Relaxed structures: Fd-3m Ge(110) on F-43m BAs(110)

2 cells of Ge(110) on 3 of BAs(110), with [001] along [1-1-2]; the film is strained by +3.5% and +3.5% in the plane and −1.6% along its normal. The learned potential PET-MAD placed the film on the substrate, for up to three pairs of terminations. DFT then relaxed up to 6 Å on each side of the interface, with the rest of the substrate held and the rest of the film rigid, and the same atoms of each slab alone.

The interface (As42B42Ge44H4), relaxed in r2SCAN+rVV10:
132
Lattice="3.3803 4.7805 0 -6.7606 4.7805 0 0 0 60.48" pbc="T T F"
As -0.003 1.116 7.847
As -3.384 5.897 7.847
As -0.003 5.897 7.847
B -1.693 2.119 8.373
B -5.073 6.899 8.373
B -1.693 6.899 8.373
As -5.071 3.611 9.688
As -1.69 3.611 9.688
As 1.69 3.611 9.688
B -3.381 4.776 9.672
B -0.001 4.776 9.672
B -3.381 9.556 9.672
As 0.003 1.188 11.374
B -1.688 2.383 11.391
As -3.378 5.969 11.374
As 0.003 5.969 11.374
B -5.068 7.164 11.391
B -1.688 7.164 11.391
B 0 0 13.066
As -5.07 3.585 13.066
As -1.69 3.585 13.066
As 1.69 3.585 13.066
B -3.38 4.78 13.066
B 0 4.78 13.066
As 0 1.195 14.756
B -1.69 2.39 14.756
B 1.69 2.39 14.756
As -3.38 5.976 14.756
As 0 5.976 14.756
B -1.69 7.171 14.756
B 0 0 16.446
As -5.07 3.585 16.446
As -1.69 3.585 16.446
As 1.69 3.585 16.446
B -3.38 4.78 16.446
B 0 4.78 16.446
As 0 1.195 18.137
B -1.69 2.39 18.137
B 1.69 2.39 18.137
As -3.38 5.976 18.137
As 0 5.976 18.137
B -1.69 7.171 18.137
B 0 0 19.827
As -5.07 3.585 19.827
As -1.69 3.585 19.827
As 1.69 3.585 19.827
B -3.38 4.78 19.827
B 0 4.78 19.827
As 0 1.195 21.517
B -1.69 2.39 21.517
B 1.69 2.39 21.517
As -3.38 5.976 21.517
As 0 5.976 21.517
B -1.69 7.171 21.517
B 0 0 23.207
As -5.07 3.585 23.207
As -1.69 3.585 23.207
As 1.69 3.585 23.207
B -3.38 4.78 23.207
B 0 4.78 23.207
As 0 1.195 24.897
B -1.69 2.39 24.897
B 1.69 2.39 24.897
As -3.38 5.976 24.897
As 0 5.976 24.897
B -1.69 7.171 24.897
As -1.693 3.585 26.576
As 1.707 3.597 26.588
B -6.741 4.785 26.576
B -3.398 4.773 26.595
B -0.004 4.775 26.578
As -1.704 8.357 26.579
B -1.671 2.352 28.224
As -0.03 5.996 28.239
As 0.05 1.217 28.251
B 1.706 2.441 28.306
As -3.391 5.925 28.322
B -1.739 7.154 28.256
As -1.612 3.452 29.94
As 1.685 3.812 29.943
B 0.006 0.142 30.017
B -3.404 4.586 29.972
B -0.128 4.887 29.965
As -1.712 8.264 30
Ge -0.376 1.722 31.502
Ge -1.009 6.163 31.486
Ge -3.379 5.504 31.792
Ge -4.878 7.401 32.003
Ge -4.465 4.167 33.644
Ge -0.266 6.617 33.744
Ge -3.713 8.793 33.73
Ge -1.228 1.535 33.769
Ge -0.271 2.899 35.608
Ge -1.188 5.267 35.614
Ge -3.7 5.293 35.677
Ge -4.521 7.618 35.708
Ge -1.159 1.676 37.618
Ge -4.539 4.066 37.618
Ge -0.294 6.484 37.618
Ge -3.675 8.874 37.618
Ge -0.294 2.898 39.586
Ge -3.675 5.289 39.586
Ge -1.159 5.261 39.587
Ge -4.539 7.652 39.587
Ge -1.159 1.676 41.555
Ge -4.539 4.066 41.555
Ge -0.294 6.484 41.555
Ge -3.675 8.874 41.555
Ge -0.294 2.898 43.523
Ge -3.675 5.289 43.523
Ge -1.159 5.261 43.524
Ge -4.539 7.652 43.524
Ge -1.159 1.676 45.492
Ge -4.539 4.066 45.492
Ge -0.294 6.484 45.492
Ge -3.675 8.874 45.492
Ge -0.296 2.897 47.464
Ge -3.676 5.287 47.464
Ge -1.157 5.264 47.463
Ge -4.537 7.654 47.463
Ge -1.163 1.672 49.433
Ge -4.544 4.062 49.433
Ge -0.292 6.489 49.434
Ge -3.672 8.88 49.434
Ge -0.275 2.932 51.337
Ge -1.183 5.234 51.339
Ge -3.655 5.322 51.337
Ge -4.563 7.625 51.339
H -0.753 2.256 52.638
H -4.133 4.646 52.638
H -0.709 5.907 52.644
H -4.09 8.297 52.644

The strained slab of Fd-3m Ge(110) alone (Ge44H4), relaxed in r2SCAN+rVV10:
48
Lattice="3.3803 4.7805 0 -6.7606 4.7805 0 0 0 34.56" pbc="T T F"
Ge -0.368 2.792 6.737
Ge -3.749 5.182 6.736
Ge -1.378 4.949 7.477
Ge -4.758 7.34 7.476
Ge -1.133 1.711 8.871
Ge -4.513 4.101 8.871
Ge -0.25 6.544 8.889
Ge -3.63 8.935 8.889
Ge -0.299 2.888 10.868
Ge -3.679 5.278 10.868
Ge -1.163 5.252 10.859
Ge -4.543 7.642 10.859
Ge -1.157 1.673 12.845
Ge -4.537 4.063 12.845
Ge -0.292 6.48 12.845
Ge -3.672 8.87 12.845
Ge -0.292 2.895 14.814
Ge -3.672 5.285 14.814
Ge -1.157 5.258 14.814
Ge -4.537 7.648 14.814
Ge -1.157 1.673 16.782
Ge -4.537 4.063 16.782
Ge -0.292 6.48 16.782
Ge -3.672 8.87 16.782
Ge -0.292 2.895 18.751
Ge -3.672 5.285 18.751
Ge -1.157 5.258 18.751
Ge -4.537 7.648 18.751
Ge -1.157 1.673 20.719
Ge -4.537 4.063 20.719
Ge -0.292 6.48 20.719
Ge -3.672 8.87 20.719
Ge -0.293 2.893 22.691
Ge -3.674 5.284 22.691
Ge -1.154 5.26 22.69
Ge -4.535 7.651 22.69
Ge -1.161 1.669 24.66
Ge -4.541 4.059 24.66
Ge -0.289 6.486 24.661
Ge -3.67 8.876 24.661
Ge -0.273 2.928 26.564
Ge -1.18 5.231 26.566
Ge -3.653 5.318 26.564
Ge -4.561 7.621 26.566
H -0.751 2.253 27.865
H -4.131 4.643 27.865
H -0.707 5.903 27.871
H -4.087 8.293 27.871
